Relaxed crystal structures

Sn4SF6 (R3), relaxed in rev-vdW-DF2:
{"group": "R3", "cell": {"a": 8.68, "c": 9.84}, "sites": [["Sn", "3a", 0, 0, 0], ["Sn", "9b", -0.0008, 0.5044, 0.0058], ["S", "3a", 0, 0, 0.4291], ["F", "9b", 0.0381, 0.823, 0.1404], ["F", "9b", 0.0562, 0.3783, 0.5831]]}

RbSnF3 (R3m), relaxed in rev-vdW-DF2:
{"group": "R3m", "cell": {"a": 6.979, "c": 7.478}, "sites": [["Sn", "3a", 0, 0, 0], ["Rb", "3a", 0, 0, 0.5022], ["F", "9b", -0.1355, 0.1355, 0.1846]]}

NaSnF3 (R3c), relaxed in rev-vdW-DF2:
{"group": "R3c", "cell": {"a": 6.267, "c": 14.933}, "sites": [["Sn", "6a", 0, 0, 0], ["Na", "6a", 0, 0, 0.2148], ["F", "18b", 0.4501, 0.0519, 0.9287]]}

LiSnF3 (R3m), relaxed in r2SCAN:
{"group": "R3m", "cell": {"a": 5.702, "c": 7.131}, "sites": [["Li", "3a", 0, 0, 0], ["Sn", "3a", 0, 0, 0.4276], ["F", "9b", 0.1773, 0.8227, 0.887]]}

MgSn2F6 (R3), relaxed in rev-vdW-DF2:
{"group": "R3", "cell": {"a": 5.908, "c": 14.704}, "sites": [["Mg", "3a", 0, 0, 0], ["Sn", "3a", 0, 0, 0.2044], ["Sn", "3a", 0, 0, 0.7007], ["F", "9b", 0.2157, -0.0623, 0.0957], ["F", "9b", -0.2227, 0.1113, -0.0622]]}

Sn2SF2 (Imm2), relaxed in rev-vdW-DF2:
{"group": "Imm2", "cell": {"a": 12.621, "b": 3.809, "c": 4.204}, "sites": [["Sn", "4c", 0.1294, 0, 0], ["S", "2b", 0, 0.5, 0.6744], ["F", "4c", 0.2395, 0, 0.6009]]}

LiSnF3 (P63mc), relaxed in rev-vdW-DF2:
{"group": "P6_3mc", "cell": {"a": 5.678, "c": 4.981}, "sites": [["Li", "2a", 0, 0, 0], ["Sn", "2b", "1/3", "2/3", 0.0281], ["F", "6c", 0.1624, 0.8376, 0.7579]]}

CuSnF3 (R3m), relaxed in rev-vdW-DF2:
{"group": "R3m", "cell": {"a": 6.057, "c": 6.95}, "sites": [["Cu", "3a", 0, 0, 0], ["Sn", "3a", 0, 0, 0.3579], ["F", "9b", 0.3556, 1.1778, 0.8726]]}
